Relaxed structures from a DFT study of these cases:
- an O vacancy with added N near the interface of amorphous HfO2 on amorphous InGa3Zn2O8
- an O vacancy near the interface of amorphous HfO2 on amorphous InGa3Zn2O8

They can include metastable forms and reference structures, such as a clean host or a free molecule. Learned potentials proposed many of the starting structures, and made any amorphous part.

A periodic cell (Ga30Hf40In10NO159Zn20, charge +1), relaxed in r2SCAN:
260
Lattice="11 0 0 0 11 0 0 0 25.96" pbc="T T T"
Ga 0.875 4.841 0.22
O 0.657 1.324 0.34
Ga 1.844 9.334 0.541
O 4.534 5.729 0.685
O 4.296 10.988 0.652
O 0.648 7.958 0.758
O 3.499 8.45 0.884
Zn 4.782 1.883 1.011
O 10.276 5.814 0.955
In 9.746 2.444 1.091
O 7.677 9.961 1.336
Zn 7.286 0.857 1.736
O 1.852 5.491 1.698
O 7.194 5.868 1.706
Zn 7.096 7.966 1.806
In 9.778 9.84 1.843
O 1.028 10.339 1.906
Ga 1.406 1.282 2.109
O 6.239 2.611 2.144
Zn 5.759 4.565 2.131
Ga 4.517 9.771 2.091
O 3.161 2.019 2.174
Ga 0.521 6.765 2.277
O 9.081 7.791 2.301
O 0.592 3.027 2.362
In 3.479 6.772 2.444
O 9.341 0.871 2.473
Ga 8.908 5.588 2.529
O 8.889 3.709 2.553
Zn 2.663 3.83 2.711
O 5.239 8.075 2.853
O 5.762 0.056 2.99
O 1.714 7.861 3.146
O 4.259 4.924 3.364
O 3.335 10.157 3.453
O 10.597 5.784 3.56
Zn 4.041 0.993 3.714
Zn 7.582 2.824 3.655
Ga 1.497 9.664 3.725
Ga 0.192 4.061 3.882
O 1.173 0.745 4.039
O 10.306 9.648 3.981
O 8.168 6.066 4.263
In 10.083 0.802 4.512
In 9.072 7.952 4.478
Ga 6.743 10.648 4.475
O 1.924 4.276 4.553
Ga 5.445 7.889 4.715
O 7.108 8.882 4.664
O 8.002 0.998 4.918
O 3.468 6.922 4.872
O 10.258 2.963 5.022
O 6.576 3.581 5.062
Ga 3.48 5.076 5.165
O 3.672 1.962 5.264
Ga 7.209 5.2 5.526
O 1.624 9.336 5.589
O 5.88 6.433 5.707
O 5.868 0.223 5.986
In 1.899 1.216 6.018
Ga 2.765 8.046 6.135
Zn 5.047 2.91 6.152
O 9.737 7.901 6.442
O 4.584 8.697 6.354
O 10.809 0.32 6.536
Zn 0.02 9.309 6.69
Ga 7.433 1.119 6.769
Ga 10.458 3.398 6.799
O 4.072 4.539 6.843
Ga 4.746 10.381 7.144
O 1.062 2.637 7.309
O 10.523 5.147 7.281
O 7.918 5.21 7.252
O 3.033 0.011 7.405
Zn 5.654 7.211 7.418
O 9.074 2.316 7.525
O 6.28 2.339 7.551
Ga 9.093 6.639 7.617
O 2.039 7.461 7.72
O 8.294 10.75 7.75
Ga 9.911 0.627 8.18
O 7.381 7.658 8.227
Zn 0.912 5.913 8.25
In 7.687 3.612 8.623
O 0.393 9.824 8.647
O 5.762 10.441 8.664
Ga 4.192 4.671 8.78
O 4.539 6.649 8.894
Ga 7.428 9.429 8.855
Ga 2.193 10.335 8.911
Zn 1.782 2.619 9.022
Zn 5.397 1.59 9.204
O 3.764 2.893 9.193
O 10.192 6.917 9.189
Ga 2.837 7.412 9.473
O 6.018 4.611 9.63
O 2.359 5.491 9.574
O 3.471 9.19 9.601
O 1.963 0.776 9.979
O 9.914 1.002 9.992
O 7.173 2.027 9.997
Ga 10.705 8.716 10.012
O 8.917 9.288 10.085
In 6.263 6.648 10.233
O 8.854 4.17 10.401
O 6.395 8.838 10.515
Ga 9.539 5.888 10.646
O 1.331 7.894 10.627
O 1.114 3.151 10.736
Ga 4.857 9.941 10.7
O 4.814 0.775 10.859
Ga 8.315 0.966 10.961
Zn 0.519 0.444 11.165
O 8.113 6.836 11.191
In 3.243 2.02 11.338
Ga 1.812 4.828 11.329
Zn 7.094 3.517 11.414
O 0 5.389 11.607
Ga 7.949 8.737 11.67
O 3.472 4.058 11.762
O 5.007 6.733 11.909
O 10.969 9.615 11.861
In 10.188 3.209 11.97
O 7.879 10.632 12.175
O 8.119 2.129 12.455
Ga 1.044 8.101 12.53
O 4.543 9.514 12.458
Ga 4.642 5.12 12.617
O 10.658 1.258 12.679
O 2.098 6.349 12.828
O 2.398 0.919 12.892
O 6.204 4.188 12.914
Zn 5.652 8.126 13.213
Zn 9.773 10.527 13.155
O 1.034 3.656 13.311
O 10.508 7.399 13.386
O 7.579 8.241 13.413
O 9.493 4.449 13.61
Zn 3.286 10.319 13.562
Hf 0.249 5.54 13.796
Hf 7.094 0.988 13.965
O 2.027 8.657 14.085
Hf 1.12 1.852 14.159
N 5.2 1.826 14.356
O 4.393 5.285 14.474
Zn 8.773 7.172 14.486
Hf 3.17 6.925 14.704
O 8.663 10.927 14.732
Hf 5.97 3.919 14.921
O 4.914 7.966 15.009
O 10.335 2.359 15.194
O 7.632 2.567 15.202
O 0.409 10.988 15.235
O 1.664 5.691 15.312
O 6.154 10.522 15.262
O 7.393 5.291 15.401
O 4.6 2.544 15.519
O 3.14 10.601 15.486
Hf 9.182 3.989 15.609
O 10.124 5.87 15.597
O 2.089 2.44 15.736
Hf 9.744 0.744 16.142
Hf 4.699 0.613 16.182
Hf 1.498 9.518 16.17
O 7.922 7.688 16.284
Hf 6.175 8.825 16.416
O 2.648 7.696 16.611
O 10.948 8.094 16.718
Hf 0.689 6.192 17.003
O 0.061 3.99 17.065
O 5.774 4.282 17.384
Hf 7.098 5.879 17.354
Hf 1.882 3.088 17.491
O 8.534 4.402 17.532
O 6.098 1.159 17.627
O 5.489 7.258 17.632
O 10.182 10.361 17.59
O 4.84 9.812 17.66
Hf 9.182 8.499 17.817
O 9.428 1.82 17.892
O 7.51 9.708 17.918
O 2.18 10.075 17.925
O 3.57 1.901 17.973
O 2.258 5.037 18.009
Hf 3.675 8.12 18.412
O 0.999 1.636 18.591
Hf 5.375 2.77 18.653
O 8.253 6.877 18.726
Hf 9.976 3.666 18.814
O 10.756 5.81 18.86
O 1.694 7.618 19.081
Hf 6.594 0.016 19.304
Hf 10.218 0.481 19.274
Hf 2.766 0.447 19.354
O 10.137 8.463 19.605
O 7.022 2.184 19.782
O 3.863 6.46 19.761
Hf 1.764 5.715 19.909
O 4.749 0.944 20.017
O 0.789 3.894 20.124
O 8.743 4.552 20.12
O 3.429 9.472 20.075
O 8.477 10.863 20.177
O 0.891 10.813 20.291
O 4.637 3.614 20.359
Hf 9.459 6.477 20.422
O 9.894 2.158 20.485
Hf 0.944 8.795 20.599
O 2.487 1.792 21.032
O 6.245 9.783 20.968
Hf 7.692 3.274 21.346
O 0.384 6.797 21.301
O 8.128 7.698 21.347
Hf 4.598 5.411 21.387
Hf 0.634 2.38 21.493
O 6.619 4.965 21.784
O 2.555 5.511 21.78
Hf 4.44 9.092 21.866
Hf 8.201 9.641 21.855
Hf 4.316 2.032 21.956
O 10.337 9.502 21.982
O 5.331 7.231 22.072
O 2.339 8.416 22.133
O 9.103 5.582 22.383
O 4.256 0.012 22.507
O 6.292 2.17 22.514
O 4.229 3.961 22.917
Hf 7.28 6.663 22.918
O 8.723 2.814 23.021
O 0.486 3.526 23.089
Hf 1.618 6.769 23.111
O 0.498 0.96 23.176
O 7.304 8.684 23.518
O 8.736 10.773 23.538
Hf 10.739 10.192 23.797
Hf 9.644 4.421 23.936
O 3.189 1.73 24.02
O 0.322 8.207 23.971
O 4.324 8.96 24.013
O 3.158 6.364 24.349
Hf 7.142 2.185 24.445
O 5.841 5.934 24.422
O 0.331 5.796 24.533
Hf 1.288 2.205 24.637
Hf 3.94 10.891 24.562
O 6.096 0.296 24.675
O 8.563 6.447 24.663
Hf 4.16 4.466 24.843
O 1.927 10.272 24.928
O 8.046 3.898 25.147
Hf 7.529 9.963 25.174
Hf 4.681 7.461 25.324
O 5.435 2.981 25.406
Hf 10.204 7.367 25.426
O 10.699 3.489 25.518
O 2.342 3.837 25.481
O 9.645 9.415 25.561
Zn 7.206 5.489 25.811
O 8.232 1.239 25.9
O 6.358 8.336 25.944

A periodic cell (Ga30Hf40In10NO159Zn20, net moment 1 μB), relaxed in r2SCAN:
260
Lattice="11 0 0 0 11 0 0 0 25.96" pbc="T T T"
O 6.269 8.343 0.011
Ga 0.843 4.796 0.219
O 0.603 1.301 0.378
Ga 1.799 9.314 0.551
O 4.494 5.702 0.745
O 4.26 10.968 0.665
O 0.535 8 0.8
O 3.444 8.428 0.916
Zn 4.743 1.869 0.984
O 10.248 5.788 0.967
In 9.689 2.421 1.077
O 7.658 9.937 1.328
Zn 7.245 0.833 1.698
O 1.817 5.493 1.688
O 7.167 5.845 1.701
Zn 7.075 7.944 1.786
In 9.767 9.806 1.803
O 1.027 10.34 1.92
Ga 1.388 1.288 2.112
O 6.194 2.613 2.133
Zn 5.69 4.564 2.088
Ga 4.496 9.76 2.091
O 3.145 2.022 2.184
Ga 0.489 6.76 2.271
O 9.044 7.779 2.306
O 9.324 0.841 2.445
O 0.579 3.039 2.357
Ga 8.881 5.585 2.517
In 3.45 6.77 2.462
O 8.873 3.699 2.561
Zn 2.634 3.837 2.705
O 5.235 8.075 2.857
O 5.751 0.057 2.988
O 1.682 7.844 3.169
O 4.226 4.924 3.39
O 3.331 10.148 3.47
Zn 7.521 2.837 3.623
O 10.567 5.795 3.57
Zn 4.022 0.995 3.712
Ga 1.483 9.661 3.712
Ga 0.166 4.07 3.865
O 1.17 0.766 4.035
O 10.313 9.645 3.962
O 8.139 6.087 4.246
In 10.084 0.81 4.462
In 9.082 7.955 4.469
Ga 6.758 10.671 4.458
O 1.89 4.29 4.561
Ga 5.471 7.904 4.705
O 7.125 8.909 4.687
O 8.013 1.037 4.878
O 3.47 6.954 4.882
O 10.256 2.973 5.021
O 6.554 3.588 5.068
Ga 3.435 5.109 5.158
O 3.653 1.935 5.295
Ga 7.2 5.21 5.509
O 1.659 9.403 5.59
O 5.888 6.459 5.724
O 5.895 0.293 5.961
In 1.887 1.169 6.034
Zn 5.009 2.944 6.15
Ga 2.805 8.114 6.125
O 4.62 8.749 6.328
O 9.78 7.919 6.434
O 10.818 0.309 6.488
Ga 7.463 1.213 6.719
Zn 0.069 9.314 6.706
Ga 10.457 3.445 6.779
O 4.031 4.582 6.83
Ga 4.799 10.434 7.116
O 8.005 5.21 7.185
O 0.993 2.573 7.349
O 10.607 5.188 7.267
Zn 5.684 7.274 7.412
O 3.09 0.021 7.453
O 6.289 2.394 7.535
O 9.06 2.372 7.5
Ga 9.163 6.628 7.593
O 2.094 7.548 7.729
O 8.321 10.824 7.694
Ga 9.946 0.712 8.091
Zn 0.968 5.989 8.248
O 7.45 7.648 8.207
In 7.663 3.71 8.639
O 0.531 9.834 8.636
O 5.825 10.4 8.624
Ga 4.182 4.763 8.749
Ga 7.498 9.453 8.752
O 4.568 6.79 8.898
Zn 1.756 2.7 9.027
Ga 2.296 10.398 8.995
O 3.751 2.961 9.133
Zn 5.472 1.693 9.162
O 10.248 6.944 9.188
O 5.965 4.738 9.482
Ga 2.906 7.504 9.47
O 2.41 5.563 9.562
O 10.026 1.038 9.895
Ga 10.771 8.741 9.95
O 3.505 9.273 9.856
O 1.978 0.857 10.014
O 8.996 9.342 9.959
O 7.183 2.199 10.053
In 6.387 6.674 10.181
O 8.772 4.386 10.318
O 6.455 8.814 10.452
O 1.365 7.878 10.607
O 4.849 0.822 10.715
Ga 9.599 5.959 10.687
Ga 5.062 10.028 10.704
Ga 8.428 1.116 10.838
O 1.238 3.243 10.808
Zn 0.492 0.47 11.131
In 3.338 2.127 11.194
O 8.209 6.97 11.287
Ga 1.903 4.975 11.355
Ga 8.038 8.886 11.54
Zn 7.463 3.573 11.672
O 3.573 4.161 11.675
O 0.03 5.394 11.68
O 10.996 9.638 11.799
O 7.7 10.777 11.84
O 5.165 6.762 11.919
In 10.51 3.181 12.166
O 8.719 2.221 12.265
Ga 4.819 5.104 12.544
Ga 1.137 8.147 12.478
O 5.175 9.893 12.663
O 2.116 6.373 12.813
O 3.038 1.047 12.94
O 0.232 1.24 12.897
O 6.239 4.059 12.992
Zn 5.803 8.036 13.232
O 7.638 8.695 13.359
Zn 10.227 10.558 13.402
O 1.256 3.731 13.492
O 10.637 7.521 13.451
Zn 3.537 10.257 13.608
O 9.644 4.427 13.728
Hf 6.877 10.995 13.777
Hf 0.258 5.606 13.893
O 2.285 8.699 13.899
Hf 1.782 1.966 14.174
O 4.291 5.208 14.36
Zn 9.034 7.8 14.505
N 5.847 1.772 14.611
O 8.666 10.88 14.579
Hf 3.203 6.913 14.676
O 4.98 7.827 14.943
Hf 5.633 3.87 15.07
O 0.166 10.432 15.091
O 8.782 2.365 15.391
O 1.696 5.721 15.371
O 5.877 10.334 15.408
O 3.27 2.609 15.503
O 3.06 10.774 15.451
O 7.147 5.047 15.628
O 10.142 6.032 15.643
Hf 9.043 4.247 15.738
O 0.701 1.809 15.875
Hf 9.856 0.863 16.058
O 7.983 7.942 16.079
Hf 4.57 0.906 16.166
Hf 1.513 9.463 16.155
O 2.727 7.735 16.564
Hf 6.113 8.661 16.572
O 0.003 8.098 16.809
O 10.973 4.021 16.953
O 5.42 3.774 17.078
Hf 0.681 6.176 17.09
Hf 1.851 2.952 17.199
O 9.827 10.357 17.514
O 5.922 1.063 17.647
O 5.399 7.014 17.576
O 8.441 4.238 17.699
Hf 6.799 5.464 17.848
Hf 9.115 8.422 17.765
O 3.462 1.768 17.893
O 9.543 1.778 17.912
O 1.984 10.176 17.882
O 2.161 4.799 18.042
O 7.359 9.481 18.04
O 4.827 9.587 17.977
Hf 3.616 7.974 18.474
O 1.044 1.883 18.699
O 8.174 6.758 18.661
Hf 10.058 3.579 18.846
Hf 5.236 2.717 18.857
O 10.716 5.697 18.873
O 1.617 7.454 18.986
Hf 9.977 0.354 19.27
Hf 6.343 10.819 19.272
Hf 2.589 0.467 19.357
O 6.035 4.628 19.476
O 10.095 8.368 19.564
O 3.799 6.379 19.724
O 6.878 1.986 19.819
O 4.567 0.855 20.016
Hf 1.733 5.564 19.957
O 3.153 9.357 20.099
O 8.816 4.45 20.222
O 0.695 10.743 20.187
O 8.289 10.729 20.151
O 4.107 3.364 20.449
O 0.648 3.894 20.382
Hf 9.419 6.416 20.426
O 9.77 2.031 20.483
Hf 0.919 8.722 20.531
O 6.078 9.659 20.987
O 2.301 1.541 21.188
Hf 4.706 5.234 21.218
Hf 7.613 3.177 21.267
O 0.37 6.737 21.266
O 8.015 7.611 21.31
Hf 0.489 2.247 21.527
O 2.613 5.522 21.78
Hf 8.066 9.547 21.833
Hf 4.301 8.968 21.887
O 10.227 9.415 21.942
Hf 4.16 1.944 22.022
O 6.618 4.824 21.996
O 5.251 7.106 22.04
O 2.229 8.379 22.175
O 9.114 5.64 22.441
O 6.185 2.078 22.498
O 4.162 10.894 22.527
O 4.211 3.917 22.919
Hf 7.213 6.598 22.938
O 8.657 2.765 22.959
O 0.426 3.427 23.136
Hf 1.586 6.695 23.097
O 0.38 0.886 23.243
O 7.198 8.624 23.517
O 8.633 10.704 23.5
Hf 10.624 10.101 23.748
Hf 9.613 4.345 23.887
O 3.139 1.667 24.033
O 0.269 8.145 23.967
O 4.253 8.869 24.023
Hf 7.07 2.148 24.392
O 3.076 6.316 24.418
O 0.285 5.74 24.537
O 5.773 5.904 24.476
Hf 3.889 10.812 24.562
O 6.035 0.255 24.676
Hf 1.232 2.141 24.657
O 8.476 6.462 24.713
Hf 4.109 4.435 24.801
O 1.893 10.238 24.946
O 8.006 3.856 25.096
Hf 7.463 9.915 25.157
O 5.393 2.957 25.396
Hf 10.156 7.308 25.411
Hf 4.621 7.403 25.36
O 10.646 3.459 25.53
O 2.302 3.776 25.491
O 9.572 9.368 25.525
Zn 7.176 5.42 25.814
O 8.172 1.222 25.878

A periodic cell (Ga30Hf40In10NO159Zn20, charge -1), relaxed in r2SCAN:
260
Lattice="11 0 0 0 11 0 0 0 25.96" pbc="T T T"
O 6.272 8.37 0.007
Ga 0.861 4.817 0.188
O 0.644 1.328 0.38
Ga 1.807 9.34 0.552
O 4.513 5.727 0.745
O 4.277 10.981 0.662
O 0.506 8.057 0.832
O 3.446 8.444 0.912
Zn 4.763 1.88 0.981
O 10.266 5.808 0.953
In 9.735 2.43 1.088
O 7.682 9.957 1.31
Zn 7.273 0.846 1.693
O 1.829 5.505 1.666
O 7.179 5.849 1.692
Zn 7.077 7.959 1.78
In 9.786 9.802 1.804
O 1.054 10.363 1.933
Ga 1.411 1.292 2.13
O 6.21 2.621 2.128
Zn 5.7 4.574 2.072
Ga 4.506 9.772 2.093
O 3.165 2.033 2.193
Ga 0.505 6.765 2.265
O 9.03 7.782 2.317
O 0.597 3.039 2.375
O 9.35 0.844 2.453
Ga 8.889 5.594 2.516
In 3.468 6.778 2.456
O 8.886 3.706 2.557
Zn 2.644 3.852 2.704
O 5.241 8.084 2.866
O 5.765 0.063 2.99
O 1.702 7.844 3.165
O 4.241 4.936 3.388
O 3.344 10.153 3.478
Zn 7.533 2.842 3.623
O 10.579 5.796 3.558
Zn 4.036 1 3.725
Ga 1.498 9.657 3.729
Ga 0.178 4.075 3.881
O 10.326 9.636 3.959
O 1.178 0.756 4.061
O 8.15 6.074 4.251
In 10.087 0.798 4.483
In 9.083 7.95 4.478
Ga 6.755 10.656 4.468
O 1.906 4.318 4.554
Ga 5.46 7.894 4.727
O 7.122 8.894 4.69
O 8.008 1.018 4.89
O 3.485 6.966 4.894
O 10.272 2.966 5.029
O 6.558 3.576 5.07
Ga 3.459 5.117 5.165
O 3.653 1.928 5.308
Ga 7.206 5.198 5.512
O 1.666 9.379 5.608
O 5.888 6.439 5.731
O 5.884 0.248 5.981
In 1.897 1.139 6.061
Zn 5.007 2.938 6.168
Ga 2.816 8.098 6.17
O 9.807 7.889 6.426
O 4.632 8.723 6.38
O 10.812 0.283 6.518
Ga 7.435 1.18 6.736
Zn 0.076 9.291 6.739
Ga 10.477 3.422 6.796
O 4.038 4.578 6.84
O 8.003 5.201 7.191
Ga 4.81 10.406 7.173
O 10.612 5.165 7.28
O 1.018 2.558 7.356
Zn 5.709 7.221 7.448
O 9.057 2.348 7.481
O 6.266 2.365 7.545
O 3.089 10.983 7.474
Ga 9.151 6.633 7.605
O 8.295 10.784 7.691
O 2.107 7.508 7.763
Ga 9.9 0.686 8.105
O 7.469 7.66 8.167
Zn 0.97 5.947 8.287
In 7.674 3.67 8.612
O 0.522 9.771 8.671
O 5.817 10.409 8.699
Ga 4.18 4.726 8.777
Ga 7.488 9.424 8.791
O 4.571 6.734 8.924
Zn 1.794 2.642 9.046
Ga 2.287 10.344 9.011
Zn 5.391 1.742 9.246
O 3.753 2.941 9.158
O 10.258 6.921 9.191
O 5.989 4.684 9.512
Ga 2.902 7.457 9.521
O 2.416 5.524 9.607
O 9.955 0.993 9.902
O 3.513 9.232 9.858
O 1.957 0.805 10.015
O 7.162 2.143 10.012
Ga 10.755 8.692 10.001
O 8.971 9.299 9.998
O 8.866 4.28 10.276
In 6.296 6.609 10.298
O 6.412 8.747 10.481
Ga 9.598 5.905 10.666
O 1.369 7.846 10.661
Ga 5.057 10.023 10.714
O 4.782 0.822 10.818
O 1.229 3.192 10.8
Ga 8.372 1.067 10.897
Zn 0.454 0.362 11.087
O 8.181 6.885 11.215
In 3.207 2.034 11.394
Ga 1.915 4.88 11.399
Zn 7.35 3.564 11.524
Ga 8.011 8.825 11.577
O 3.591 4.066 11.749
O 0.026 5.355 11.674
O 10.933 9.553 11.856
O 7.605 10.717 11.852
O 5.061 6.694 12.007
In 10.365 3.194 12.076
O 8.539 2.247 12.285
Ga 1.095 8.072 12.535
O 10.902 1.195 12.693
Ga 4.782 5.018 12.718
O 5.106 9.872 12.693
O 2.137 6.26 12.866
O 2.582 0.854 12.975
O 6.372 4.175 12.971
Zn 5.789 8.004 13.269
O 1.126 3.585 13.43
O 7.672 8.46 13.35
Zn 10.064 10.541 13.409
O 10.617 7.401 13.476
Zn 3.419 10.206 13.603
Hf 6.579 0.145 13.736
O 9.589 4.425 13.758
Hf 0.283 5.501 13.902
O 2.202 8.616 13.965
Hf 1.24 1.735 14.232
N 5.445 1.718 14.441
O 4.43 5.116 14.532
Zn 8.921 7.438 14.512
O 8.49 10.941 14.485
Hf 3.251 6.762 14.724
Hf 6.183 3.623 15.005
O 4.935 7.86 14.973
O 0.301 10.85 15.073
O 10.558 2.322 15.353
O 1.707 5.602 15.41
O 5.877 10.37 15.427
O 7.931 2.51 15.518
O 3.171 10.561 15.512
O 2.594 2.282 15.648
O 7.405 5.158 15.646
O 10.186 5.969 15.69
Hf 9.248 4.082 15.793
Hf 9.33 0.963 16.015
Hf 4.513 0.941 16.087
O 7.953 7.919 16.108
Hf 1.489 9.508 16.103
O 2.643 7.663 16.584
Hf 6.1 8.692 16.552
O 10.981 8.153 16.738
O 5.518 3.758 16.952
O 0.08 4.029 17.078
Hf 0.746 6.263 17.096
Hf 1.891 3.066 17.34
O 9.818 10.435 17.394
O 5.897 1.076 17.609
O 5.391 7.039 17.56
O 8.541 4.32 17.727
Hf 6.87 5.521 17.703
Hf 9.107 8.471 17.732
O 9.372 1.867 17.89
O 2.007 10.143 17.862
O 3.489 1.889 17.986
O 4.855 9.585 18.031
O 7.384 9.557 17.984
O 2.287 4.906 18.083
Hf 3.623 7.997 18.441
O 0.947 1.755 18.553
O 8.21 6.81 18.653
Hf 5.302 2.777 18.771
Hf 10.06 3.611 18.886
O 10.768 5.737 18.894
O 1.619 7.499 18.999
Hf 10.046 0.413 19.148
Hf 6.37 10.869 19.239
Hf 2.641 0.442 19.332
O 6.072 4.684 19.375
O 10.121 8.425 19.527
O 6.909 2.018 19.79
O 3.818 6.466 19.758
O 4.607 0.862 20.024
Hf 1.75 5.613 19.974
O 3.157 9.408 20.101
O 8.363 10.764 20.1
O 0.715 10.785 20.187
O 0.752 3.851 20.308
O 8.868 4.494 20.278
O 9.819 2.05 20.444
O 4.196 3.394 20.424
Hf 9.433 6.476 20.4
Hf 0.931 8.77 20.529
O 6.121 9.703 20.969
O 2.341 1.568 21.12
Hf 7.616 3.205 21.247
Hf 4.751 5.265 21.163
O 0.381 6.768 21.278
O 8.044 7.662 21.304
Hf 0.522 2.225 21.505
O 2.639 5.541 21.785
Hf 8.099 9.606 21.792
Hf 4.338 8.995 21.862
O 10.264 9.424 21.945
Hf 4.206 1.96 21.967
O 6.646 4.867 21.955
O 5.285 7.139 22.034
O 2.26 8.404 22.167
O 6.219 2.099 22.489
O 9.127 5.704 22.48
O 4.195 10.916 22.519
O 8.69 2.771 22.92
O 4.248 3.933 22.891
Hf 7.229 6.652 22.933
O 0.456 3.43 23.102
Hf 1.614 6.729 23.086
O 0.423 0.895 23.226
O 7.192 8.682 23.484
O 8.662 10.737 23.485
Hf 10.65 10.119 23.744
Hf 9.655 4.34 23.835
O 3.162 1.686 24.015
O 0.316 8.175 23.985
O 4.268 8.891 24.012
Hf 7.098 2.18 24.384
O 3.087 6.333 24.421
O 0.293 5.758 24.514
O 5.78 5.927 24.463
Hf 1.265 2.153 24.648
Hf 3.917 10.835 24.55
O 6.064 0.286 24.682
O 8.444 6.602 24.744
Hf 4.136 4.452 24.762
O 1.917 10.269 24.95
O 8.016 3.924 25.017
Hf 7.484 9.924 25.134
O 5.417 2.981 25.392
Hf 10.172 7.327 25.401
Hf 4.627 7.424 25.353
O 10.662 3.474 25.513
O 2.321 3.798 25.462
O 9.59 9.399 25.51
Zn 7.201 5.465 25.797
O 8.203 1.287 25.881
